Relaxed structures from a DFT study of N on O's site in amorphous In-Zn oxide (In:Zn = 1:5)

They can include metastable forms and reference structures, such as a clean host or a free molecule. Learned potentials proposed many of the starting structures, and made any amorphous part.

A periodic cell (In12NO77Zn60, charge +1), relaxed in r2SCAN:
150
Lattice="12.3083 0 0 0 12.3083 0 0 0 12.3083" pbc="T T T"
O 10.937 2.812 0.006
O 2.904 4.971 0.048
O 5.585 7.067 0.004
Zn 9.792 8.278 0.036
O 0.457 0.259 0.154
Zn 7.495 6.218 0.239
Zn 6.196 0.03 0.313
Zn 8.591 10.992 0.254
O 9.589 5.567 0.391
Zn 6.335 2.924 0.576
Zn 9.413 1.913 0.825
O 0.416 6.924 0.942
Zn 3.288 10.173 1.025
Zn 11.261 11.659 0.996
O 3.11 1.437 1.099
O 3.171 8.086 1.076
O 4.968 10.978 1.317
Zn 3.132 3.363 1.42
O 4.971 4.006 1.373
In 0.717 8.881 1.592
O 7.936 2.849 1.668
In 2.33 6.166 1.662
Zn 1.456 0.541 1.786
Zn 4.994 7.635 1.775
In 11.111 5.991 1.883
Zn 8.666 4.55 1.972
O 9.869 7.851 1.97
O 10.4 0.783 2.102
O 6.053 0.993 2.114
O 8.368 10.69 2.179
O 7.327 5.901 2.334
O 11.824 10.335 2.368
O 1.81 4.305 2.452
Zn 6.486 10.49 2.452
O 2.529 11.279 2.547
In 4.252 0.24 2.673
O 10.389 4.127 2.752
Zn 5.571 4.972 2.937
O 6.28 8.57 2.861
Zn 9.962 9.576 2.889
O 4.121 6.326 3.014
Zn 8.029 7.589 3.009
Zn 11.268 2.282 3.075
Zn 9.076 12.202 3.197
Zn 6.978 2.228 3.294
O 0.512 1.03 3.445
O 1.544 8.319 3.439
O 12.02 5.901 3.824
Zn 12.02 11.504 3.978
Zn 2.254 10.093 4.087
Zn 1.291 4.632 4.22
O 5.915 3.571 4.296
O 10.191 10.986 4.321
O 8.142 1.072 4.371
Zn 3.154 7.28 4.388
O 5.783 11.145 4.356
Zn 10.614 4.74 4.62
O 8.703 8.412 4.643
Zn 5.672 9.132 4.603
O 3.672 0.909 4.722
Zn 0.402 7.417 4.757
O 3.688 9.081 4.912
O 10.968 2.781 4.996
In 1.635 1.082 5.257
O 1.207 11.259 5.279
O 1.987 6.12 5.413
Zn 7.191 12.093 5.444
Zn 4.74 2.423 5.467
Zn 9.302 2.048 5.567
O 1.573 3.237 5.559
Zn 4.602 11.798 5.809
O 11.82 8.677 5.874
O 9.95 5.895 5.985
In 9.848 9.751 5.962
Zn 6.377 4.343 6.105
Zn 8.238 7.273 6.086
O 8.052 3.382 6.316
O 5.864 8.535 6.413
O 5.856 1.051 6.467
Zn 12.196 2.835 6.505
O 4.475 3.961 6.715
Zn 2.673 4.781 6.669
O 8.056 10.859 6.66
Zn 3.826 9.052 6.846
Zn 0.547 10.127 6.832
Zn 5.407 6.76 7.043
Zn 11.013 7.247 6.964
N 7.206 5.942 7.114
O 11.133 11.059 7.178
O 0.884 1.242 7.343
O 9.247 1.273 7.375
In 9.094 4.731 7.495
O 9.364 8.214 7.504
Zn 7.349 1.884 7.6
O 3.637 7.066 7.624
Zn 6.623 9.871 7.561
O 4.661 10.922 7.589
O 11 3.74 7.745
O 2.155 9.481 7.812
Zn 9.393 11.747 7.858
O 0.038 6.794 8.21
Zn 1.751 7.618 8.208
Zn 5.076 0.459 8.351
O 1.821 4.207 8.382
Zn 12.294 4.895 8.508
O 6.817 6.442 8.541
Zn 12.182 12.212 8.465
Zn 1.962 2.217 8.655
Zn 10.266 2.237 8.702
Zn 4.686 3.609 8.681
O 6.595 3.265 8.84
O 3.865 1.81 9.003
O 6.854 0.427 9.098
Zn 3.316 10.372 9.207
O 7.135 9.256 9.307
In 8.721 7.701 9.44
O 9.156 5.505 9.477
Zn 4.043 6.888 9.54
O 0.286 10.738 9.638
O 9.445 11.303 9.725
O 11.459 1.182 9.803
Zn 7.189 4.849 9.787
Zn 7.511 11.134 9.915
O 4.208 5.033 9.971
O 9.021 2.677 10.177
O 1.885 7.007 10.216
O 4.183 8.744 10.218
Zn 7.141 1.974 10.335
Zn 12.146 7.013 10.302
Zn 10.927 10.118 10.312
In 2.026 4.731 10.521
O 12.119 5.022 10.501
O 10.632 8.138 10.504
O 3.123 11.692 10.586
Zn 9.755 0.718 10.683
O 1.822 2.524 10.709
In 10.148 4.321 11.096
Zn 1.257 11.342 11.144
In 3.554 1.332 11.177
In 6.128 8.771 11.165
Zn 0.084 1.933 11.438
O 8.06 7.806 11.483
Zn 2.661 8.271 11.473
O 5.616 1.614 11.578
O 6.823 4.585 11.636
O 6.838 10.671 11.709
Zn 4.883 5.174 11.94
O 8.4 0.595 12.056
O 1.655 9.79 12.267
O 10.347 10.267 12.252

A periodic cell (In12NO77Zn60, charge +1), relaxed in HSE06:
150
Lattice="12.3083 0 0 0 12.3083 0 0 0 12.3083" pbc="T T T"
O 2.893 4.979 0.034
Zn 9.784 8.275 0.027
O 0.452 0.257 0.158
Zn 7.484 6.216 0.233
Zn 6.177 0.028 0.31
Zn 8.58 11.003 0.264
O 9.612 5.563 0.383
Zn 6.319 2.92 0.591
Zn 9.399 1.907 0.826
O 0.422 6.931 0.977
Zn 3.295 10.172 1.046
Zn 11.263 11.651 0.997
O 3.103 1.444 1.095
O 3.171 8.087 1.086
O 4.97 10.995 1.332
Zn 3.126 3.372 1.408
O 4.96 4.018 1.365
In 2.34 6.164 1.646
In 0.733 8.88 1.603
O 7.931 2.854 1.672
Zn 1.454 0.544 1.784
Zn 5.003 7.625 1.775
Zn 8.672 4.553 1.948
In 11.111 5.999 1.889
O 9.868 7.845 1.964
O 10.398 0.785 2.099
O 6.034 1.011 2.12
O 8.364 10.696 2.185
O 7.33 5.906 2.323
O 1.818 4.324 2.445
O 11.832 10.324 2.361
Zn 6.482 10.495 2.473
O 2.541 11.291 2.554
In 4.24 0.263 2.656
O 10.391 4.146 2.744
Zn 5.574 4.965 2.933
O 6.276 8.573 2.866
Zn 9.965 9.576 2.878
O 4.117 6.325 3.006
Zn 8.027 7.595 3.007
Zn 11.261 2.283 3.077
Zn 9.094 12.195 3.207
Zn 6.989 2.222 3.3
O 1.547 8.339 3.446
O 0.513 1.03 3.45
O 12.017 5.904 3.822
Zn 12.027 11.499 3.971
Zn 2.267 10.101 4.093
Zn 1.298 4.643 4.211
O 5.927 3.576 4.303
O 10.203 10.97 4.322
O 8.152 1.065 4.376
Zn 3.151 7.284 4.375
O 5.799 11.14 4.372
Zn 10.615 4.745 4.616
O 8.714 8.405 4.646
Zn 5.669 9.136 4.61
O 3.668 0.914 4.714
Zn 0.409 7.415 4.749
O 3.691 9.079 4.922
O 10.957 2.786 4.99
In 1.639 1.081 5.248
O 1.211 11.267 5.274
O 1.998 6.117 5.41
Zn 4.75 2.425 5.461
O 1.568 3.229 5.543
Zn 7.201 12.091 5.453
Zn 9.298 2.047 5.581
Zn 4.61 11.808 5.801
O 11.814 8.667 5.871
O 9.954 5.897 5.989
In 9.85 9.743 5.956
Zn 6.388 4.338 6.122
Zn 8.252 7.27 6.097
O 8.063 3.381 6.34
O 5.877 8.533 6.413
O 5.857 1.048 6.467
Zn 12.192 2.825 6.494
O 4.479 3.958 6.715
Zn 2.666 4.752 6.653
O 8.069 10.847 6.658
Zn 0.544 10.123 6.814
Zn 3.824 9.057 6.853
Zn 11.009 7.256 6.975
N 7.213 5.939 7.133
Zn 5.419 6.781 7.068
O 11.13 11.044 7.177
O 0.888 1.239 7.325
O 9.249 1.265 7.383
In 9.101 4.743 7.485
O 9.363 8.216 7.517
Zn 7.354 1.881 7.613
O 3.645 7.09 7.636
Zn 6.637 9.861 7.561
O 4.652 10.923 7.586
O 11.001 3.747 7.731
O 2.145 9.486 7.816
Zn 9.394 11.738 7.855
O 0.04 6.79 8.21
Zn 1.75 7.625 8.213
Zn 5.081 0.459 8.346
O 1.817 4.202 8.381
Zn 12.294 4.891 8.511
O 6.838 6.416 8.527
Zn 12.168 12.212 8.466
Zn 1.963 2.215 8.649
Zn 10.259 2.256 8.696
Zn 4.68 3.605 8.683
O 6.583 3.253 8.848
O 3.86 1.803 9.004
O 6.85 0.415 9.104
Zn 3.321 10.376 9.208
O 7.141 9.249 9.31
In 8.724 7.69 9.441
O 9.168 5.499 9.468
Zn 4.015 6.89 9.548
O 0.273 10.752 9.653
O 9.44 11.314 9.727
O 11.452 1.195 9.786
Zn 7.218 4.822 9.789
Zn 7.515 11.129 9.934
O 4.192 5.032 9.971
O 9.013 2.693 10.169
O 1.887 7.008 10.22
O 4.187 8.749 10.233
Zn 7.126 1.961 10.338
Zn 12.139 7.005 10.284
Zn 10.915 10.12 10.316
In 2.024 4.726 10.514
O 12.121 5.016 10.501
O 10.626 8.136 10.495
O 3.117 11.704 10.584
Zn 9.741 0.735 10.667
O 1.828 2.527 10.711
In 10.155 4.318 11.097
In 3.546 1.332 11.167
In 6.136 8.766 11.153
Zn 1.26 11.333 11.154
Zn 0.079 1.922 11.426
O 8.056 7.793 11.468
Zn 2.663 8.274 11.481
O 5.595 1.611 11.583
O 6.821 4.584 11.634
O 6.83 10.654 11.717
Zn 4.883 5.176 11.93
O 8.387 0.598 12.046
O 10.918 2.796 12.289
O 5.581 7.081 12.301
O 1.661 9.788 12.286
O 10.329 10.267 12.257

A periodic cell (In12NO77Zn60, net moment 1 μB), relaxed in r2SCAN:
150
Lattice="12.3083 0 0 0 12.3083 0 0 0 12.3083" pbc="T T T"
O 5.573 7.028 0.013
Zn 9.807 8.308 0.016
O 0.433 0.239 0.128
O 2.852 4.941 0.073
Zn 7.49 6.197 0.209
Zn 8.553 10.963 0.266
Zn 6.155 12.288 0.286
O 9.579 5.537 0.383
Zn 6.331 2.882 0.583
Zn 9.403 1.889 0.821
O 0.412 6.925 0.95
Zn 3.288 10.146 1.033
Zn 11.242 11.64 0.995
O 3.078 1.418 1.083
O 3.16 8.072 1.094
Zn 3.093 3.342 1.422
O 4.942 3.955 1.354
O 4.954 10.955 1.353
In 0.726 8.88 1.603
O 7.934 2.822 1.679
In 2.31 6.147 1.676
Zn 1.426 0.509 1.762
Zn 4.999 7.633 1.763
In 11.109 5.987 1.879
O 9.876 7.833 1.929
Zn 8.674 4.524 1.955
O 10.393 0.77 2.097
O 6.038 0.947 2.094
O 8.36 10.672 2.196
O 7.325 5.87 2.325
O 11.792 10.306 2.372
O 1.829 4.293 2.506
Zn 6.473 10.491 2.498
O 2.506 11.258 2.55
In 4.212 0.25 2.648
O 10.404 4.122 2.744
Zn 5.559 4.958 2.882
Zn 8.026 7.594 2.897
O 6.275 8.55 2.892
O 4.124 6.313 2.997
Zn 9.945 9.541 2.951
Zn 11.272 2.259 3.073
Zn 9.087 12.183 3.209
Zn 6.957 2.176 3.271
O 0.503 0.99 3.427
O 1.55 8.336 3.458
O 12.078 5.902 3.802
Zn 12.03 11.473 3.983
Zn 2.274 10.091 4.117
O 5.817 3.483 4.195
Zn 1.386 4.623 4.3
O 8.143 1.076 4.364
Zn 3.172 7.288 4.356
O 10.204 11.018 4.361
O 5.823 11.089 4.408
O 8.844 8.479 4.489
Zn 10.713 4.714 4.608
O 3.664 0.866 4.718
Zn 5.706 9.075 4.662
Zn 0.41 7.412 4.779
O 3.717 9.071 4.931
O 10.96 2.753 4.989
In 1.614 1.063 5.254
O 1.209 11.24 5.305
O 2.02 6.155 5.432
Zn 4.67 2.417 5.498
O 1.542 3.162 5.537
Zn 7.188 12.119 5.456
Zn 9.279 2.082 5.555
Zn 8.432 7.146 5.748
Zn 6.356 4.425 5.806
Zn 4.594 11.763 5.808
O 11.83 8.686 5.888
O 10.084 5.878 5.974
In 9.855 9.76 5.992
O 7.99 3.406 6.288
O 5.845 1.061 6.461
Zn 12.192 2.866 6.514
O 5.843 8.53 6.508
N 7.238 5.928 6.572
O 4.506 3.984 6.678
O 8.075 10.885 6.652
Zn 2.891 5.131 6.859
Zn 3.839 8.871 6.863
Zn 0.569 10.099 6.877
Zn 11.045 7.275 7.021
O 11.133 11.048 7.211
O 0.871 1.247 7.352
O 9.198 1.321 7.356
O 9.31 8.14 7.423
In 8.992 4.83 7.454
Zn 5.819 6.845 7.46
Zn 7.3 1.951 7.602
Zn 6.613 9.954 7.56
O 4.684 10.936 7.606
O 10.937 3.784 7.711
O 3.736 6.919 7.687
O 2.205 9.421 7.819
Zn 9.39 11.796 7.848
O 0.091 6.817 8.226
Zn 5.074 0.464 8.344
O 1.819 4.269 8.355
Zn 1.856 7.584 8.371
Zn 12.272 4.909 8.467
Zn 12.19 12.231 8.472
Zn 1.971 2.28 8.599
Zn 4.696 3.613 8.636
Zn 10.245 2.279 8.677
O 6.608 3.356 8.852
O 3.86 1.824 8.968
O 6.849 0.498 9.104
Zn 3.368 10.359 9.196
O 6.374 6.783 9.346
O 7.22 9.38 9.281
O 9.037 5.552 9.438
In 8.665 7.73 9.424
Zn 4.323 6.808 9.613
O 0.287 10.735 9.621
O 9.449 11.363 9.712
O 11.439 1.213 9.771
Zn 7.051 4.995 9.818
O 4.145 4.916 10.025
Zn 7.512 11.22 9.962
O 9.009 2.676 10.171
O 4.161 8.742 10.225
Zn 7.107 2.064 10.337
O 1.82 6.988 10.302
Zn 12.107 7.013 10.302
Zn 10.906 10.146 10.282
In 1.998 4.743 10.519
O 12.055 5.012 10.466
O 10.603 8.162 10.453
O 3.121 11.703 10.557
Zn 9.742 0.76 10.687
O 1.799 2.527 10.677
In 6.16 8.675 11.047
In 3.534 1.35 11.138
In 10.1 4.315 11.071
Zn 1.27 11.321 11.13
Zn 0.068 1.927 11.412
O 8.084 7.823 11.524
Zn 2.686 8.246 11.479
O 5.594 1.589 11.571
O 6.83 4.519 11.675
O 6.807 10.626 11.705
Zn 4.861 5.123 11.963
O 8.388 0.569 12.059
O 10.329 10.281 12.226
O 10.911 2.793 12.288
O 1.66 9.782 12.269

A periodic cell (In12NO77Zn60, net moment 1 μB), relaxed in HSE06:
150
Lattice="12.3083 0 0 0 12.3083 0 0 0 12.3083" pbc="T T T"
O 5.574 7.069 0.008
Zn 9.785 8.322 0.003
O 2.852 4.953 0.066
O 0.442 0.231 0.154
Zn 7.483 6.22 0.209
Zn 8.552 11.016 0.299
Zn 6.079 12.265 0.291
O 9.593 5.519 0.365
Zn 6.335 2.924 0.525
Zn 9.401 1.885 0.831
O 0.392 6.904 0.977
Zn 11.25 11.63 1.008
O 3.099 1.416 1.113
O 3.157 8.053 1.098
Zn 3.257 10.117 1.065
O 4.945 3.962 1.324
Zn 3.101 3.349 1.423
O 4.929 10.911 1.36
In 0.694 8.854 1.6
O 7.91 2.815 1.651
In 2.304 6.144 1.66
Zn 1.443 0.517 1.779
Zn 5.002 7.632 1.779
Zn 8.654 4.518 1.925
In 11.084 5.988 1.893
O 9.862 7.818 1.909
O 6.054 0.831 2.12
O 10.383 0.767 2.106
O 8.355 10.68 2.211
O 7.319 5.877 2.3
O 11.779 10.28 2.373
O 1.827 4.306 2.493
Zn 6.464 10.503 2.522
O 2.501 11.256 2.566
In 4.213 0.211 2.672
O 10.37 4.134 2.743
Zn 5.559 4.937 2.872
Zn 8.006 7.595 2.921
O 6.266 8.559 2.929
O 4.119 6.293 2.975
Zn 9.933 9.53 2.956
Zn 11.257 2.252 3.092
Zn 6.942 2.129 3.225
Zn 9.093 12.179 3.235
O 0.491 0.98 3.438
O 1.524 8.313 3.438
O 12.037 5.887 3.823
Zn 12.025 11.464 3.973
O 5.778 3.405 4.141
Zn 2.254 10.061 4.107
Zn 1.393 4.602 4.293
Zn 3.164 7.257 4.333
O 8.138 1.086 4.371
O 10.208 11.024 4.375
O 5.792 11.11 4.426
O 8.907 8.475 4.477
Zn 10.68 4.717 4.609
O 3.654 0.84 4.727
Zn 5.667 9.102 4.688
Zn 0.415 7.391 4.778
O 3.678 9.034 4.916
O 10.927 2.771 4.997
In 1.62 1.023 5.246
O 1.2 11.22 5.295
O 2.022 6.126 5.417
Zn 4.65 2.401 5.497
O 1.542 3.109 5.495
Zn 7.176 12.129 5.46
Zn 9.241 2.1 5.571
Zn 6.341 4.369 5.721
Zn 8.491 7.145 5.764
O 11.815 8.659 5.889
Zn 4.595 11.778 5.853
O 10.04 5.856 6.033
N 6.931 6.121 6.032
In 9.85 9.769 5.988
O 8.001 3.481 6.358
O 5.861 1.079 6.473
Zn 12.214 2.813 6.478
O 5.757 8.686 6.563
O 4.513 3.957 6.685
O 8.08 10.896 6.652
Zn 2.942 5.16 6.865
Zn 3.787 8.851 6.855
Zn 0.563 10.075 6.857
Zn 11.029 7.304 7.066
O 11.135 11.023 7.221
O 0.899 1.221 7.351
O 9.222 1.337 7.369
Zn 5.904 6.943 7.399
O 9.283 8.141 7.421
In 9.146 4.705 7.5
Zn 7.314 1.966 7.619
Zn 6.587 10.044 7.608
O 11.037 3.742 7.729
O 3.695 6.928 7.69
O 4.652 11.028 7.67
O 2.193 9.433 7.832
Zn 9.396 11.804 7.837
O 0.088 6.814 8.233
Zn 5.099 0.517 8.376
O 1.863 4.265 8.367
Zn 1.856 7.595 8.409
Zn 0.028 4.912 8.479
Zn 12.214 12.199 8.48
Zn 1.985 2.278 8.605
Zn 4.705 3.623 8.646
Zn 10.312 2.234 8.685
O 6.611 3.339 8.886
O 3.864 1.844 9.008
O 6.882 0.495 9.112
Zn 3.379 10.388 9.197
O 6.429 6.774 9.259
O 7.211 9.402 9.307
O 9.03 5.568 9.356
In 8.631 7.742 9.415
Zn 4.393 6.831 9.556
O 0.293 10.722 9.649
O 9.471 11.372 9.701
O 11.493 1.194 9.787
Zn 7.067 4.989 9.806
O 4.169 4.956 10.026
Zn 7.551 11.233 10.001
O 9.062 2.72 10.139
O 4.178 8.745 10.231
Zn 7.157 2.034 10.347
O 1.795 6.986 10.323
Zn 12.087 7.002 10.303
Zn 10.902 10.136 10.283
O 10.577 8.155 10.436
In 2.032 4.759 10.514
O 12.057 5.002 10.466
O 3.117 11.716 10.589
Zn 9.8 0.753 10.686
O 1.823 2.548 10.704
In 10.143 4.291 11.095
In 6.159 8.719 11.071
In 3.535 1.354 11.152
Zn 1.274 11.303 11.158
Zn 0.104 1.92 11.436
O 8.068 7.825 11.501
Zn 2.701 8.235 11.479
O 5.593 1.579 11.578
O 6.839 4.552 11.662
O 6.813 10.643 11.729
O 8.418 0.598 12.01
Zn 4.861 5.161 11.96
O 10.309 10.292 12.227
O 10.924 2.766 12.295
O 1.641 9.75 12.289

A periodic cell (In12NO77Zn60, charge -1), relaxed in r2SCAN:
150
Lattice="12.3083 0 0 0 12.3083 0 0 0 12.3083" pbc="T T T"
O 5.559 7.042 0.047
Zn 9.788 8.303 0.041
O 2.826 4.953 0.081
O 0.412 0.26 0.152
Zn 7.468 6.21 0.22
Zn 8.532 10.947 0.277
Zn 6.141 12.294 0.306
O 9.552 5.545 0.394
Zn 6.306 2.895 0.596
Zn 9.384 1.899 0.828
O 0.382 6.923 0.951
Zn 11.224 11.649 1.01
O 3.07 1.428 1.106
O 3.14 8.081 1.103
Zn 3.266 10.151 1.054
Zn 3.079 3.353 1.433
O 4.921 3.979 1.356
O 4.935 10.955 1.378
In 0.685 8.881 1.602
O 7.912 2.829 1.686
In 2.285 6.158 1.685
Zn 1.421 0.524 1.779
Zn 4.978 7.644 1.789
In 11.085 5.98 1.891
Zn 8.646 4.532 1.968
O 9.861 7.828 1.952
O 10.371 0.775 2.106
O 6.014 0.962 2.099
O 8.338 10.655 2.209
O 7.302 5.881 2.338
O 11.77 10.313 2.39
O 1.812 4.3 2.516
Zn 6.453 10.48 2.517
O 2.487 11.267 2.565
In 4.21 0.24 2.695
O 10.372 4.12 2.758
Zn 5.536 4.964 2.899
Zn 8 7.593 2.942
O 6.244 8.552 2.943
O 4.095 6.316 3.006
Zn 9.93 9.536 2.978
Zn 11.246 2.258 3.089
Zn 9.068 12.171 3.211
Zn 6.951 2.174 3.287
O 0.485 0.996 3.437
O 1.51 8.329 3.449
O 12.054 5.892 3.804
Zn 12.009 11.487 3.997
Zn 2.227 10.09 4.119
O 5.795 3.476 4.189
Zn 1.354 4.621 4.309
O 8.127 1.054 4.36
Zn 3.14 7.283 4.366
O 10.189 11.028 4.38
O 5.758 11.127 4.408
O 8.839 8.5 4.501
Zn 10.678 4.707 4.627
O 3.635 0.887 4.74
Zn 5.65 9.106 4.7
Zn 0.378 7.406 4.782
O 3.657 9.067 4.931
O 10.945 2.742 4.994
In 1.588 1.077 5.273
O 1.185 11.251 5.317
O 1.984 6.156 5.435
Zn 4.669 2.439 5.522
Zn 7.153 12.131 5.468
Zn 9.275 2.041 5.582
O 1.498 3.169 5.551
Zn 6.391 4.459 5.757
Zn 8.372 7.177 5.76
O 11.815 8.69 5.887
Zn 4.559 11.792 5.853
O 10.065 5.894 5.969
In 9.836 9.77 6.014
O 7.979 3.311 6.287
O 5.821 1.064 6.477
Zn 12.154 2.877 6.537
N 7.201 5.955 6.556
O 5.737 8.657 6.565
O 4.462 3.987 6.685
O 8.047 10.899 6.662
Zn 2.879 5.154 6.872
Zn 3.772 8.859 6.873
Zn 0.545 10.101 6.887
Zn 11.014 7.269 7.016
O 11.124 11.038 7.241
O 0.851 1.258 7.375
O 9.231 1.275 7.393
In 8.884 4.838 7.399
O 9.315 8.177 7.448
Zn 5.908 6.946 7.482
Zn 7.313 1.958 7.607
Zn 6.56 10.035 7.602
O 10.892 3.805 7.712
O 3.656 6.934 7.696
O 4.631 11.02 7.668
O 2.168 9.445 7.841
Zn 9.37 11.767 7.888
O 0.052 6.835 8.246
Zn 5.06 0.526 8.374
O 1.776 4.287 8.369
Zn 1.818 7.592 8.386
Zn 12.222 4.925 8.473
Zn 12.158 12.247 8.493
Zn 1.95 2.305 8.614
Zn 4.684 3.652 8.625
Zn 10.215 2.304 8.688
O 6.59 3.383 8.868
O 3.837 1.867 9.004
O 6.842 0.524 9.123
Zn 3.352 10.39 9.207
O 7.213 9.409 9.29
O 9.003 5.562 9.428
O 6.332 6.847 9.427
In 8.66 7.745 9.431
Zn 4.294 6.822 9.575
O 0.264 10.761 9.655
O 11.412 1.232 9.792
Zn 7.023 5.037 9.819
O 9.428 11.354 9.755
O 4.118 4.936 10.033
Zn 7.484 11.242 9.994
O 8.983 2.676 10.199
O 4.13 8.764 10.231
Zn 7.071 2.107 10.344
O 1.785 7.002 10.326
Zn 12.083 7.019 10.321
Zn 10.893 10.149 10.313
In 1.972 4.76 10.525
O 12.023 5.02 10.477
O 10.588 8.17 10.481
O 3.1 11.724 10.589
Zn 9.711 0.77 10.696
O 1.771 2.545 10.701
In 6.14 8.658 11.03
In 10.061 4.333 11.068
In 3.512 1.373 11.161
Zn 1.254 11.344 11.156
Zn 0.037 1.947 11.428
O 8.073 7.835 11.537
Zn 2.672 8.261 11.486
O 5.577 1.597 11.586
O 6.81 4.533 11.679
O 6.778 10.623 11.725
Zn 4.839 5.149 11.964
O 8.377 0.556 12.089
O 10.884 2.822 12.305
O 1.636 9.794 12.286
O 10.318 10.277 12.258

A periodic cell (In12NO77Zn60, charge -1), relaxed in HSE06:
150
Lattice="12.3083 0 0 0 12.3083 0 0 0 12.3083" pbc="T T T"
O 5.557 7.053 0.035
Zn 9.777 8.308 0.036
O 2.817 4.958 0.066
O 0.408 0.254 0.154
Zn 7.458 6.209 0.212
Zn 8.516 10.963 0.29
Zn 6.116 12.289 0.299
O 9.573 5.539 0.385
Zn 6.289 2.887 0.61
Zn 9.365 1.89 0.837
O 0.385 6.931 0.979
Zn 11.223 11.642 1.012
O 3.061 1.435 1.108
O 3.145 8.08 1.109
Zn 3.274 10.145 1.075
O 4.911 3.987 1.348
Zn 3.071 3.363 1.419
O 4.936 10.97 1.392
In 0.697 8.88 1.607
O 7.903 2.835 1.693
In 2.292 6.158 1.662
Zn 1.418 0.521 1.776
Zn 4.989 7.632 1.787
Zn 8.648 4.535 1.946
In 11.083 5.989 1.894
O 9.858 7.822 1.945
O 10.366 0.773 2.107
O 5.995 0.975 2.105
O 8.33 10.661 2.218
O 7.304 5.888 2.323
O 11.775 10.3 2.382
O 1.813 4.32 2.5
Zn 6.445 10.485 2.544
O 2.498 11.275 2.57
In 4.194 0.263 2.675
O 10.372 4.138 2.747
Zn 5.538 4.957 2.894
Zn 7.992 7.603 2.934
O 4.09 6.31 2.989
O 6.236 8.555 2.955
Zn 9.929 9.532 2.976
Zn 11.24 2.257 3.09
Zn 9.079 12.164 3.224
Zn 6.952 2.171 3.295
O 0.482 0.991 3.437
O 1.512 8.345 3.447
O 12.048 5.894 3.797
Zn 12.012 11.479 3.987
Zn 2.24 10.092 4.122
O 5.805 3.487 4.198
Zn 1.365 4.62 4.297
Zn 3.136 7.282 4.342
O 8.13 1.049 4.366
O 10.198 11.016 4.384
O 5.772 11.116 4.434
O 8.853 8.498 4.497
Zn 10.684 4.71 4.62
O 3.632 0.888 4.729
Zn 5.641 9.109 4.716
Zn 0.388 7.402 4.77
O 3.655 9.055 4.939
O 10.931 2.746 4.986
In 1.59 1.072 5.259
O 1.189 11.257 5.308
O 1.992 6.15 5.418
Zn 4.671 2.443 5.512
O 1.486 3.149 5.521
Zn 7.161 12.131 5.48
Zn 9.267 2.044 5.593
Zn 6.384 4.45 5.798
Zn 8.423 7.168 5.759
O 11.816 8.682 5.883
Zn 4.566 11.804 5.853
O 10.091 5.893 5.98
In 9.841 9.767 6.012
O 7.99 3.317 6.314
O 5.822 1.069 6.477
Zn 12.151 2.86 6.522
N 7.232 5.955 6.545
O 5.725 8.658 6.584
O 4.459 3.986 6.688
O 8.055 10.887 6.663
Zn 2.883 5.171 6.878
Zn 3.755 8.817 6.875
Zn 0.546 10.098 6.87
Zn 11.022 7.284 7.03
O 11.122 11.028 7.239
O 0.857 1.252 7.359
O 9.229 1.27 7.397
In 8.898 4.851 7.39
Zn 6.002 6.984 7.499
O 9.324 8.186 7.458
Zn 7.317 1.961 7.621
Zn 6.556 10.042 7.607
O 10.902 3.806 7.7
O 3.609 6.935 7.709
O 4.637 11.033 7.673
O 2.164 9.452 7.846
Zn 9.37 11.76 7.885
O 0.046 6.831 8.263
Zn 5.069 0.531 8.374
O 1.773 4.284 8.373
Zn 1.803 7.609 8.417
Zn 12.222 4.921 8.483
Zn 12.148 12.248 8.493
Zn 1.948 2.304 8.606
Zn 4.675 3.644 8.632
Zn 10.21 2.317 8.679
O 6.576 3.376 8.876
O 3.83 1.859 9.005
O 6.844 0.516 9.132
Zn 3.368 10.395 9.202
O 7.223 9.396 9.289
O 9.008 5.567 9.414
O 6.329 6.837 9.431
In 8.679 7.744 9.435
Zn 4.303 6.818 9.551
O 0.252 10.774 9.668
O 11.407 1.244 9.777
Zn 7.041 5.025 9.819
O 9.426 11.367 9.756
O 4.109 4.938 10.032
Zn 7.491 11.233 10.008
O 8.979 2.696 10.187
O 4.14 8.763 10.233
Zn 7.06 2.101 10.346
O 1.776 7 10.346
Zn 12.073 7.005 10.325
Zn 10.883 10.157 10.321
In 1.976 4.762 10.515
O 12.018 5.007 10.484
O 10.585 8.173 10.48
O 3.099 11.732 10.589
Zn 9.698 0.789 10.681
O 1.777 2.548 10.706
In 6.148 8.649 11.016
In 3.503 1.372 11.148
In 10.066 4.323 11.074
Zn 1.26 11.331 11.163
Zn 0.034 1.934 11.418
O 8.071 7.824 11.523
Zn 2.683 8.262 11.488
O 5.554 1.594 11.59
O 6.81 4.527 11.678
O 6.769 10.609 11.726
Zn 4.842 5.15 11.955
O 8.362 0.563 12.078
O 10.864 2.796 12.285
O 1.644 9.788 12.303
O 10.296 10.281 12.262
